Relaxed point defects in C2B9N9 (Cm)

Each is one defect in a periodic cell, named by the atoms that it adds and removes. Nearby atoms may have rearranged, and its site needn't be the most stable one. Unless it was free, the lattice is the bulk crystal's, which may come from another functional.

One interstitial B atom (B82C18N81, charge -2, atomic moments summing to 0.6 μB), loosely relaxed in r2SCAN+rVV10:
181
Lattice="-7.5737 0 4.3074 4.9195 0 8.3872 2.4597 18.7349 4.1936" pbc="T T T"
N -0.283 2.449 1.514
B -3.825 0.011 2.243
C -0.428 1.207 2.175
B -0.438 3.705 2.227
B -0.428 6.216 2.216
C -0.721 1.204 3.54
N -0.736 3.744 3.63
N -0.719 6.234 3.627
N -0.731 8.729 3.621
N -4.063 2.494 3.673
B 2.359 1.241 4.28
B -0.886 2.485 4.329
B 2.438 3.738 4.282
B -0.877 4.981 4.332
B 2.478 6.241 4.284
B -0.874 7.478 4.328
B 2.468 8.744 4.277
B -0.888 9.979 4.322
B 2.452 11.246 4.27
B -0.893 12.482 4.319
B 2.452 13.743 4.271
B 2.472 16.24 4.265
B -4.261 1.239 4.365
B -4.212 3.733 4.368
B -4.209 6.236 4.359
C 2.195 18.725 5.623
N 2.089 1.244 5.687
N -1.174 2.473 5.733
N 2.197 3.751 5.699
N -1.173 4.977 5.74
N 2.201 6.25 5.698
N -1.165 7.479 5.74
N 2.178 8.749 5.69
N -1.181 9.978 5.734
N 2.159 11.249 5.683
N -1.189 12.477 5.732
N 2.158 13.754 5.683
N -1.191 14.978 5.733
N 2.172 16.269 5.686
N -4.607 1.244 5.765
N -4.525 3.745 5.777
N -4.503 6.246 5.772
N -4.517 8.747 5.764
C 2.032 17.512 6.348
B 1.997 2.492 6.414
B -1.337 3.713 6.446
B 2.064 4.989 6.407
B -1.316 6.221 6.447
B 2.044 7.493 6.398
B -1.321 8.726 6.441
B 2.017 9.998 6.389
B -1.337 11.231 6.436
B 2.006 12.504 6.386
B -1.344 13.737 6.433
B 2.01 15.012 6.395
B -1.365 16.246 6.429
C -1.25 1.2 6.453
B -4.728 2.486 6.475
B -4.665 4.988 6.477
B -4.659 7.492 6.472
B -4.674 9.998 6.465
B -4.681 12.507 6.462
C -2.123 1.234 7.68
C 1.728 17.503 7.721
N 1.702 2.513 7.801
N -1.66 3.753 7.849
N 1.793 5.002 7.822
N 1.756 7.497 7.812
N 1.723 9.994 7.802
N -1.631 11.229 7.848
N 1.71 12.488 7.797
N -1.644 13.728 7.845
N 1.711 14.97 7.797
N -1.663 16.229 7.845
B -0.556 1.176 7.912
N -5.064 2.498 7.874
N -4.963 4.999 7.887
N -1.603 6.235 7.859
N -4.949 7.498 7.884
N -1.613 8.73 7.854
N -4.966 9.995 7.877
N -4.975 12.492 7.874
N -4.965 14.981 7.88
N -1.648 18.728 7.858
C -1.82 0.012 8.449
B 1.098 1.244 8.423
C 1.573 18.717 8.437
B -1.863 2.469 8.53
B 4.916 2.484 8.482
B 1.595 3.728 8.51
B 4.931 4.978 8.492
B 1.619 6.238 8.519
B 4.931 7.474 8.483
B 1.587 8.742 8.509
B 4.915 9.976 8.476
B 1.565 11.243 8.502
B -1.788 12.484 8.548
B 4.904 12.48 8.473
B 1.558 13.738 8.502
B -1.803 14.989 8.547
B 4.894 14.984 8.473
B 1.557 16.229 8.484
B 4.855 17.483 8.472
C -5.083 18.727 8.518
B -1.771 4.973 8.559
B -1.755 7.475 8.56
B -1.772 9.979 8.553
B -1.821 17.488 8.552
C 1.264 18.694 9.821
C -2.08 0.002 9.893
N 1.226 1.244 9.943
N 1.273 3.743 9.927
N 4.642 4.966 9.904
N 1.311 6.245 9.93
N 4.639 7.474 9.896
N 1.292 8.745 9.921
N 4.622 9.974 9.889
N 1.271 11.245 9.915
N 4.614 12.473 9.886
N 1.263 13.749 9.914
N 4.62 14.972 9.888
N 1.248 16.257 9.9
N 4.612 17.47 9.886
N -2.11 2.45 9.982
N -2.062 4.967 9.977
N -2.049 7.474 9.973
N -2.066 9.976 9.965
N -2.081 12.476 9.961
N -2.094 14.977 9.96
N -2.137 17.477 9.959
C 1.108 17.503 10.543
C -2.23 1.214 10.634
B 1.126 2.469 10.633
B 1.148 4.978 10.629
B 1.15 7.488 10.627
B 4.48 8.723 10.596
B 1.129 9.995 10.621
B 4.467 11.227 10.591
B 1.117 12.501 10.618
B 4.471 13.732 10.591
B 1.112 15.011 10.623
B 4.481 16.235 10.597
B 4.44 18.723 10.608
B -2.222 3.702 10.687
B -2.2 6.212 10.677
B -2.207 8.722 10.671
B -2.224 11.229 10.666
B -2.236 13.734 10.664
B -2.262 16.237 10.664
B -2.304 18.731 10.664
C 0.833 17.512 11.942
C -2.489 1.205 12.014
N 0.864 4.994 12.048
N 0.853 7.494 12.04
N 0.835 9.994 12.033
N 4.175 11.227 12.003
N 0.825 12.492 12.031
N 4.183 13.724 12.004
N 0.836 14.98 12.034
N 4.214 16.219 12.012
N 4.163 18.71 11.998
N -2.498 3.74 12.1
N -2.488 6.23 12.092
N -2.5 8.727 12.084
N -2.517 11.226 12.078
N -2.526 13.724 12.076
N -2.556 16.223 12.073
N -2.608 18.727 12.069
B 0.694 8.741 12.739
B 0.68 11.245 12.734
B 0.682 13.747 12.736
B 4.039 14.986 12.709
B 0.7 16.252 12.718
B 4.023 17.494 12.701
N 0.388 11.249 14.146
N 0.391 13.757 14.149
N 0.4 16.276 14.15
N 3.681 17.479 14.113
C 0.263 17.525 14.812
B 0.247 15.024 14.858
C -0.008 17.518 16.199

One interstitial C atom (B81C19N81, charge +2), loosely relaxed in r2SCAN+rVV10:
181
Lattice="-7.5737 0 4.3074 4.9195 0 8.3872 2.4597 18.7349 4.1936" pbc="T T T"
C -0.227 0 1.376
N -0.315 2.426 1.481
C -0.472 1.213 2.066
B -3.732 -0.001 2.161
B -0.533 3.72 2.199
B -0.496 6.221 2.195
C -1.08 1.163 3.422
C -2.084 -0.001 3.522
N -4.014 2.499 3.648
N -0.876 3.716 3.592
N -0.784 6.218 3.605
N -0.768 8.721 3.605
N -3.561 -0.001 3.715
C -7.431 -0.001 4.285
C -0.873 0 4.345
B 2.451 1.252 4.262
B -1.113 2.488 4.274
B -4.233 3.768 4.345
B 2.431 3.76 4.26
B -0.958 4.983 4.309
B -4.271 6.261 4.34
B 2.425 6.261 4.265
B -0.923 7.477 4.312
B 2.423 8.759 4.27
B -0.915 9.973 4.309
B 2.419 11.255 4.273
B -0.914 12.473 4.301
B 2.432 13.745 4.277
B -4.041 1.303 4.407
N 2.126 1.251 5.662
N -1.223 2.438 5.715
N 2.134 3.754 5.669
N -1.233 4.959 5.718
N 2.136 6.258 5.676
N -1.215 7.469 5.721
N 2.134 8.762 5.682
N -1.209 9.975 5.72
N 2.125 11.269 5.685
N -1.208 12.479 5.714
N 2.112 13.784 5.688
N -1.206 14.981 5.709
N 2.146 16.308 5.676
C -1.005 0 5.778
N -4.412 1.25 5.77
N -4.528 3.752 5.752
N -4.563 6.256 5.751
N -4.561 8.759 5.756
C 1.989 17.522 6.259
B 1.975 0 6.365
C -1.24 1.222 6.431
B 1.976 2.505 6.365
B -1.353 3.72 6.436
B 1.985 5.01 6.374
B -1.368 6.224 6.427
B 1.986 7.512 6.384
B -1.362 8.725 6.425
B 1.981 10.012 6.389
B -1.361 11.224 6.421
B 1.966 12.512 6.391
B -1.358 13.721 6.415
B 1.93 15.014 6.393
B -1.337 16.222 6.405
B -4.578 0 6.485
B -4.648 2.512 6.466
B -4.701 5.013 6.456
B -4.712 7.511 6.459
B -4.709 10.009 6.464
B -4.696 12.509 6.467
C 1.381 17.57 7.615
N 1.668 -0.001 7.775
C -1.522 1.218 7.802
N 1.669 2.503 7.776
N -1.613 3.74 7.847
N 1.69 5.005 7.787
N -1.65 6.229 7.839
N 1.695 7.508 7.796
N -1.655 8.727 7.836
N 1.692 10.012 7.8
N -1.659 11.228 7.831
N 1.679 12.516 7.801
N -1.654 13.731 7.827
N 1.588 15.019 7.786
N -1.553 16.234 7.842
N -4.951 -0.001 7.865
N -4.984 2.501 7.862
N -4.998 5.005 7.864
N -5.001 7.508 7.871
N -5.002 10.01 7.876
N -4.997 12.51 7.88
N -4.95 14.994 7.888
C -1.638 0.001 8.486
B 1.502 1.252 8.461
B 1.53 3.758 8.48
B -1.78 4.992 8.546
B 4.89 4.989 8.469
B 1.543 6.26 8.494
B -1.803 7.482 8.542
B 4.878 7.479 8.466
B 1.544 8.76 8.502
B -1.808 9.976 8.539
B 4.883 9.974 8.464
B 1.538 11.257 8.506
B -1.81 12.472 8.534
B 4.888 12.473 8.459
B 1.505 13.752 8.504
B -1.771 14.967 8.539
B 4.893 14.975 8.455
B 1.349 16.246 8.468
B 4.911 17.481 8.456
B -1.724 2.505 8.553
B -5.062 16.24 8.555
B -1.581 17.43 8.602
C -1.929 -0.002 9.902
N 1.226 1.254 9.891
N 1.252 3.751 9.902
N 4.569 4.949 9.88
N 1.25 6.255 9.908
N 4.583 7.465 9.878
N 1.25 8.76 9.913
N -2.101 9.975 9.95
N 4.594 9.972 9.876
N 1.246 11.265 9.915
N -2.101 12.478 9.945
N 4.598 12.476 9.87
N 1.23 13.775 9.913
N -2.066 14.981 9.946
N 4.598 14.978 9.864
N 1.239 16.297 9.909
N 4.586 17.483 9.857
N -1.998 2.454 9.973
N -2.067 4.965 9.959
N -2.095 7.471 9.955
N -1.951 17.484 9.965
C -2.094 1.22 10.617
B 1.121 2.511 10.599
B 1.1 5.012 10.607
B 1.097 7.51 10.614
B 4.44 8.722 10.581
B 1.098 10.009 10.619
B 4.448 11.222 10.578
B 1.095 12.51 10.621
B 4.447 13.723 10.57
B 1.109 15.015 10.629
B 4.438 16.228 10.559
C 1.22 17.514 10.625
B -2.19 3.725 10.674
B -2.238 6.225 10.66
B -2.25 8.725 10.656
B -2.251 11.223 10.653
B -2.239 13.721 10.651
B -2.186 16.221 10.66
C -2.373 1.214 11.998
N 0.804 5.003 12.019
N 0.799 7.506 12.025
N 0.805 10.007 12.03
N 4.158 11.224 11.99
N 0.813 12.504 12.033
N 4.152 13.729 11.983
N 0.849 14.993 12.041
N 4.13 16.231 11.97
C 0.939 17.518 11.996
N -2.491 3.739 12.081
N -2.539 6.224 12.073
N -2.543 8.724 12.068
N -2.54 11.225 12.064
N -2.536 13.729 12.059
N -2.522 16.232 12.055
B -2.603 2.493 12.747
B 0.651 8.757 12.732
B 0.659 11.252 12.737
B 0.682 13.742 12.741
B 3.992 14.976 12.674
B 0.737 16.229 12.745
B 3.962 17.482 12.655
N 0.367 11.263 14.149
N 3.685 17.479 14.085
N 0.394 13.77 14.153
N 0.463 16.279 14.164
C 0.366 17.512 14.811
B 0.27 15.009 14.868
C 0.088 17.519 16.192

One interstitial C atom (B81C19N81, charge -2), loosely relaxed in r2SCAN+rVV10:
181
Lattice="-7.5737 0 4.3074 4.9195 0 8.3872 2.4597 18.7349 4.1936" pbc="T T T"
N -0.303 2.464 1.517
C -0.437 1.202 2.244
B -0.456 3.717 2.22
B -0.433 6.223 2.215
C -1.405 1.237 3.417
N -4.225 -0.001 3.623
N -4.24 2.504 3.617
N -0.759 3.753 3.617
N -0.725 6.236 3.625
N -0.704 8.733 3.624
C 0.145 1.189 3.725
B 1.83 1.254 4.145
C -0.836 0.067 4.188
B 2.353 3.733 4.241
C 2.436 18.726 4.216
B -4.4 1.248 4.328
B -0.936 2.442 4.276
B -4.3 3.741 4.336
B -0.894 4.97 4.322
B -4.215 6.244 4.349
B 2.477 6.241 4.272
B -0.865 7.478 4.327
B 2.5 8.744 4.276
B -0.848 9.984 4.325
B 2.499 11.245 4.277
B -0.855 12.491 4.32
B 2.482 13.739 4.274
B 2.454 16.234 4.255
C 2.164 18.7 5.608
C -1.17 0.017 5.655
N -4.707 1.251 5.729
N 1.917 1.252 5.655
N -1.214 2.452 5.744
N 2.058 3.75 5.662
N -4.57 3.753 5.748
N -1.198 4.969 5.738
N 2.174 6.248 5.684
N -1.161 7.477 5.74
N 2.206 8.748 5.689
N -1.14 9.981 5.738
N 2.208 11.247 5.689
N -1.143 12.483 5.734
N 2.192 13.748 5.685
N -1.178 14.985 5.727
N 2.163 16.251 5.672
N -4.501 6.252 5.761
N -4.483 8.752 5.764
C 2.018 17.49 6.331
B 1.85 0.014 6.358
C -1.353 1.218 6.393
B -4.819 2.497 6.449
B 1.878 2.479 6.359
B -1.363 3.699 6.441
B 1.982 4.984 6.376
B -1.33 6.213 6.438
B 2.042 7.492 6.389
B -1.298 8.727 6.441
B 2.057 9.997 6.393
B -1.288 11.235 6.439
B 2.051 12.504 6.392
B -1.306 13.742 6.434
B 2.027 15.008 6.395
B -1.367 16.245 6.426
B -4.678 4.991 6.462
B -4.637 7.495 6.466
B -4.632 10.001 6.467
B -4.642 12.509 6.466
C 1.734 17.505 7.696
N 1.622 0 7.789
C -1.661 1.21 7.768
N -5.178 2.518 7.826
N 1.656 2.499 7.794
N 1.713 4.999 7.798
N 1.75 7.499 7.803
N 1.764 9.998 7.806
N 1.758 12.495 7.805
N -1.597 13.732 7.847
N 1.732 14.984 7.799
N -1.672 16.232 7.834
N -1.669 3.741 7.853
N -4.964 5.003 7.874
N -1.624 6.233 7.854
N -4.927 7.5 7.88
N -1.589 8.731 7.855
N -4.922 9.996 7.88
N -1.578 11.231 7.853
N -4.93 12.489 7.878
N -4.958 14.975 7.875
B 4.77 17.501 8.432
B 1.471 1.245 8.491
B -1.838 2.487 8.542
B 4.879 2.482 8.487
B 1.541 3.738 8.498
B 4.904 4.984 8.484
B 1.588 6.241 8.504
B 4.939 7.481 8.484
B 1.609 8.746 8.507
B 4.958 9.983 8.481
B 1.612 11.251 8.508
B 4.953 12.489 8.477
B 1.596 13.752 8.506
B -1.776 14.993 8.545
B 4.91 14.996 8.466
B 1.579 16.263 8.475
B -1.869 17.491 8.532
B -1.8 4.979 8.555
B -1.754 7.477 8.557
B -1.73 9.981 8.556
B -1.734 12.487 8.553
N 1.146 1.251 9.896
N 1.245 3.749 9.912
N 4.622 4.978 9.894
N 1.3 6.25 9.918
N 4.648 7.482 9.896
N 1.317 8.753 9.92
N 4.665 9.983 9.894
N 1.318 11.256 9.92
N 4.659 12.484 9.89
N 1.301 13.765 9.919
N 4.608 14.986 9.878
N 1.279 16.282 9.913
N -2.15 17.479 9.94
N 4.465 17.485 9.851
N -2.131 2.454 9.963
N -2.093 4.967 9.969
N -2.044 7.476 9.97
N -2.022 9.979 9.97
N -2.025 12.48 9.966
N -2.061 14.98 9.957
B 1.004 0.002 10.606
C -2.269 1.212 10.625
B 1.029 2.492 10.608
B 1.122 4.992 10.618
B 1.161 7.497 10.622
B 4.508 8.731 10.599
B 1.169 10.005 10.623
B 4.514 11.237 10.595
B 1.161 12.517 10.621
B 4.488 13.745 10.586
B 1.137 15.037 10.623
B 4.401 16.252 10.568
C 1.133 17.539 10.56
B -2.385 18.732 10.644
B -2.266 3.707 10.683
B -2.216 6.218 10.673
B -2.18 8.727 10.674
B -2.171 11.234 10.671
B -2.188 13.74 10.666
B -2.252 16.243 10.655
C 0.827 17.528 11.948
C -2.545 1.209 11.997
N 0.82 5.002 12.027
N 0.871 7.501 12.034
N 0.877 10.001 12.036
N 4.222 11.235 12.008
N 0.869 12.499 12.034
N 4.197 13.736 12.001
N 0.84 14.99 12.035
N 4.128 16.236 11.988
N -2.728 18.722 12.022
N -2.549 3.743 12.091
N -2.503 6.236 12.085
N -2.471 8.732 12.087
N -2.464 11.232 12.084
N -2.479 13.732 12.079
N -2.541 16.231 12.065
B 0.727 8.748 12.738
B 0.725 11.253 12.737
B 0.706 13.752 12.736
B 4.022 14.997 12.698
B 0.674 16.251 12.719
B 3.951 17.495 12.689
C 0.657 18.732 12.657
N 0.414 13.76 14.148
N 0.377 16.277 14.144
N 3.653 17.485 14.1
C 0.359 18.732 14.073
N 0.434 11.253 14.15
C 0.221 17.519 14.807
B 0.248 15.018 14.858
C -0.059 17.512 16.185

One interstitial C atom (B81C19N81, charge -4), loosely relaxed in r2SCAN+rVV10:
181
Lattice="-7.5737 0 4.3074 4.9195 0 8.3872 2.4597 18.7349 4.1936" pbc="T T T"
N -0.266 2.462 1.51
C -0.433 1.213 2.169
B -0.393 3.724 2.227
B -0.375 6.245 2.229
C -0.72 1.213 3.539
N -4.196 -0.002 3.607
N -4.096 2.495 3.623
N -0.688 3.752 3.638
N -0.673 6.247 3.643
N -0.785 8.745 3.624
B 2.39 1.239 4.241
C 2.445 18.73 4.207
B -4.306 1.242 4.316
B -0.859 2.493 4.318
B -4.197 3.744 4.332
B 2.496 3.738 4.255
B -0.821 5.003 4.343
B -4.164 6.257 4.333
B -0.849 7.512 4.344
B 2.475 8.742 4.267
B -0.975 10.011 4.321
B 2.351 11.227 4.265
B 2.317 13.719 4.262
B 2.359 16.229 4.251
C 2.154 18.731 5.607
N -4.596 1.246 5.727
N 2.096 1.242 5.652
N -1.155 2.462 5.741
N -4.489 3.742 5.746
N 2.215 3.732 5.67
N -4.467 6.244 5.748
N 2.275 6.225 5.678
N -4.53 8.748 5.74
N 2.234 8.726 5.685
N 2.09 11.232 5.678
N -1.306 12.497 5.709
N 2.041 13.744 5.677
N -1.309 14.991 5.694
N 2.071 16.265 5.676
N -1.103 4.978 5.757
N -1.082 7.493 5.769
N -1.136 9.997 5.759
C 1.968 17.51 6.347
C -1.318 1.212 6.4
B -4.686 2.489 6.441
B 2.01 2.482 6.367
B -4.617 4.997 6.448
B 2.111 4.982 6.382
B -4.637 7.504 6.447
B 2.157 7.481 6.392
B -4.741 9.995 6.445
B 2.092 9.981 6.42
B -1.423 11.246 6.446
B 1.905 12.475 6.407
B -1.473 13.736 6.403
B 1.909 14.996 6.388
B -1.46 16.237 6.393
B -1.277 3.724 6.46
B -1.22 6.246 6.469
B -1.178 8.76 6.508
C 1.687 17.51 7.719
C -1.606 1.215 7.77
N 1.715 2.485 7.778
N 1.834 4.973 7.797
N 1.95 7.454 7.813
N 1.964 9.953 7.83
N -1.788 11.259 7.81
N 1.62 12.472 7.804
N -1.804 13.749 7.805
N 1.643 14.973 7.801
N -1.753 16.239 7.805
N -4.978 2.492 7.852
N -1.565 3.755 7.871
N -4.9 4.987 7.863
N -1.492 6.251 7.884
N -4.914 7.489 7.866
N -1.328 8.754 7.926
N -5.044 9.984 7.856
N -5.113 12.48 7.854
N -5.1 14.973 7.866
B 4.847 14.983 8.448
B 4.819 17.484 8.436
C 1.566 18.729 8.44
B 1.499 1.235 8.473
B -1.74 2.496 8.549
B 4.953 2.493 8.476
B 1.626 3.73 8.492
B 1.745 6.226 8.516
B 4.959 7.503 8.5
B 1.838 8.711 8.53
B 4.734 9.989 8.474
B -1.947 12.478 8.507
B 4.733 12.487 8.458
B 1.542 13.704 8.502
B -1.913 14.987 8.512
B 1.512 16.226 8.488
B -1.901 17.487 8.506
B -1.674 5.01 8.579
B -5.036 6.241 8.569
B -1.574 7.53 8.599
B 1.47 11.181 8.634
B -1.311 10.104 8.726
C 0.137 10.55 9.277
N 4.36 9.978 9.849
N 4.374 12.504 9.834
N 4.525 17.481 9.846
C 1.275 18.729 9.84
N 1.202 1.245 9.883
N 1.333 3.735 9.905
N 4.703 4.978 9.913
N 1.441 6.227 9.925
N 4.676 7.488 9.915
N 1.569 8.709 9.94
N -2.219 12.485 9.936
N 1.347 13.744 9.941
N -2.172 14.987 9.931
N 4.569 14.989 9.863
N 1.22 16.261 9.914
N -2.183 17.485 9.919
N -2.032 2.463 9.973
N -1.959 4.979 9.993
N -1.929 7.493 10.007
N -2.213 9.981 9.975
N 2.137 11.301 10.13
B 1.103 10.085 10.484
B 3.751 11.242 10.458
B 4.33 13.723 10.546
B 4.376 18.726 10.549
C -2.201 1.212 10.632
B 1.12 2.487 10.599
B 1.226 4.992 10.615
B 1.307 7.507 10.623
B 4.374 8.762 10.579
B -2.324 13.724 10.638
B 1.101 14.991 10.627
B -2.311 16.235 10.631
B 4.394 16.232 10.558
C 1.095 17.506 10.58
B -2.316 18.731 10.625
B -2.146 3.724 10.693
B -2.095 6.25 10.697
B -2.227 8.762 10.684
B -2.388 11.217 10.653
B 1.432 12.488 10.686
C -2.488 1.213 12.002
N 0.913 4.991 12.025
N 0.906 7.493 12.022
N 0.777 9.998 11.991
N 3.927 11.236 11.979
N 0.885 12.484 12.036
N 4.022 13.737 11.965
N 0.778 14.975 12.033
N -2.585 16.237 12.045
N 4.075 16.234 11.965
C 0.805 17.51 11.951
N -2.604 18.732 12.035
N 4.075 18.729 11.956
N -2.441 3.751 12.104
N -2.412 6.243 12.109
N -2.539 8.738 12.099
N -2.707 11.241 12.06
N -2.593 13.739 12.056
B 0.688 8.768 12.696
B 0.655 11.22 12.713
B 3.86 12.471 12.674
B 0.627 13.718 12.724
B 3.905 14.98 12.667
B 0.617 16.227 12.718
B 3.907 17.482 12.662
C 0.68 18.728 12.67
B -2.573 5.002 12.807
N 0.298 11.243 14.123
N 0.266 13.748 14.126
N 0.306 16.264 14.141
N 3.605 17.484 14.072
C 0.387 18.731 14.069
B 0.115 12.486 14.83
B 0.119 14.998 14.843
C 0.196 17.512 14.81
B 3.474 18.731 14.778
C -0.094 17.512 16.179

One interstitial C atom (B81C19N81, charge +1, atomic moments summing to 0.6 μB), loosely relaxed in r2SCAN+rVV10:
181
Lattice="-7.5737 0 4.3074 4.9195 0 8.3872 2.4597 18.7349 4.1936" pbc="T T T"
C -0.188 0 1.407
N -0.299 2.458 1.478
C -0.43 1.211 2.09
B -3.716 -0.001 2.169
B -0.517 3.713 2.188
B -0.492 6.223 2.193
C -1.085 1.16 3.424
C -2.097 -0.001 3.514
N -4.02 2.501 3.647
N -0.869 3.717 3.593
N -0.781 6.221 3.605
N -0.769 8.724 3.604
N -3.584 -0.001 3.718
C -7.41 -0.001 4.309
C -0.873 -0.001 4.346
B 2.442 1.25 4.259
B -1.116 2.483 4.27
B -4.236 3.764 4.343
B 2.428 3.755 4.257
B -0.954 4.977 4.306
B -4.272 6.258 4.337
B 2.424 6.256 4.262
B -0.923 7.476 4.308
B 2.423 8.755 4.267
B -0.916 9.977 4.305
B 2.422 11.251 4.271
B -0.914 12.478 4.3
B 2.44 13.742 4.278
B -4.056 1.299 4.403
N 2.119 1.251 5.661
N -1.231 2.437 5.717
N 2.132 3.753 5.667
N -1.233 4.96 5.718
N -4.563 6.255 5.748
N 2.135 6.256 5.674
N -1.216 7.47 5.719
N 2.134 8.758 5.679
N -1.21 9.976 5.717
N 2.127 11.262 5.682
N -1.209 12.479 5.712
N 2.119 13.77 5.686
N -1.211 14.982 5.708
N 2.162 16.275 5.672
C -1.027 0 5.775
N -4.427 1.25 5.767
N -4.528 3.753 5.75
N -4.562 8.757 5.753
C 2.031 17.523 6.283
B 1.97 0 6.366
C -1.255 1.219 6.436
B 1.972 2.502 6.365
B -1.355 3.716 6.435
B 1.985 5.005 6.374
B -1.368 6.222 6.424
B 1.986 7.507 6.381
B -1.363 8.726 6.422
B 1.981 10.008 6.386
B -1.362 11.226 6.418
B 1.97 12.511 6.388
B -1.359 13.726 6.413
B 1.944 15.021 6.382
B -1.338 16.226 6.406
B -4.596 0 6.48
B -4.659 2.509 6.463
B -4.702 5.009 6.454
B -4.713 7.508 6.455
B -4.708 10.007 6.46
B -4.692 12.507 6.467
C 1.375 17.574 7.617
N 1.669 -0.001 7.776
C -1.533 1.218 7.808
N 1.665 2.502 7.775
N -1.613 3.741 7.848
N 1.69 5.003 7.786
N -1.65 6.231 7.837
N 1.695 7.506 7.793
N -1.656 8.729 7.833
N 1.691 10.009 7.798
N -1.66 11.229 7.828
N 1.681 12.513 7.8
N -1.655 13.73 7.825
N 1.592 15.017 7.787
N -1.559 16.233 7.841
N -4.955 -0.001 7.865
N -4.987 2.501 7.86
N -4.999 5.004 7.862
N -5.002 7.505 7.867
N -5.001 10.005 7.872
N -4.992 12.501 7.878
N -4.939 14.983 7.887
C -1.647 0 8.494
B 1.505 1.251 8.466
B 1.53 3.753 8.481
B -1.779 4.99 8.547
B 4.898 4.991 8.471
B 1.543 6.255 8.493
B -1.803 7.483 8.539
B 4.881 7.482 8.464
B 1.543 8.757 8.499
B -1.809 9.979 8.535
B 4.883 9.979 8.461
B 1.539 11.258 8.502
B -1.81 12.476 8.531
B 4.886 12.477 8.456
B 1.508 13.758 8.5
B -1.774 14.97 8.537
B 4.89 14.979 8.452
B 1.345 16.251 8.464
B 4.903 17.483 8.454
B -1.727 2.504 8.56
B -5.057 16.231 8.576
B -1.595 17.434 8.597
C -1.929 -0.001 9.912
N 1.224 1.254 9.891
N 1.247 3.751 9.901
N 4.577 4.963 9.878
N 1.249 6.254 9.905
N 4.585 7.472 9.876
N 1.249 8.758 9.91
N -2.102 9.977 9.947
N 4.593 9.976 9.873
N 1.246 11.263 9.913
N -2.101 12.479 9.942
N 4.597 12.478 9.868
N 1.23 13.774 9.913
N -2.066 14.981 9.945
N 4.595 14.98 9.862
N 1.23 16.297 9.911
N 4.58 17.483 9.855
N -1.996 2.455 9.979
N -2.064 4.97 9.959
N -2.094 7.475 9.951
N -1.966 17.483 9.962
C -2.091 1.218 10.634
B 1.121 2.507 10.599
B 1.099 5.008 10.605
B 1.096 7.507 10.611
B 4.44 8.726 10.579
B 1.097 10.008 10.615
B -2.252 11.226 10.649
B 4.447 11.227 10.575
B 1.095 12.512 10.619
B -2.24 13.725 10.648
B 4.447 13.728 10.568
B 1.107 15.019 10.629
B 4.434 16.232 10.559
C 1.205 17.515 10.629
B -2.185 3.725 10.678
B -2.234 6.227 10.66
B -2.25 8.727 10.654
B -2.197 16.225 10.657
C -2.361 1.217 12.014
N 0.803 5.004 12.017
N 0.799 7.505 12.021
N 0.804 10.005 12.026
N 4.157 11.228 11.987
N 0.813 12.503 12.031
N 4.152 13.731 11.981
N 0.849 14.992 12.042
N 4.127 16.232 11.969
C 0.928 17.516 12.001
N -2.481 3.75 12.08
N -2.533 6.233 12.071
N -2.543 8.729 12.065
N -2.541 11.229 12.061
N -2.537 13.73 12.057
N -2.525 16.233 12.054
B 0.651 8.755 12.728
B 0.659 11.251 12.733
B 0.683 13.743 12.741
B 3.993 14.981 12.675
B 3.965 17.483 12.66
B -2.598 2.503 12.769
B 0.734 16.23 12.754
N 0.368 11.259 14.145
N 3.684 17.479 14.085
N 0.398 13.764 14.154
N 0.464 16.278 14.172
C 0.369 17.515 14.827
B 0.276 15.008 14.872
C 0.099 17.516 16.208
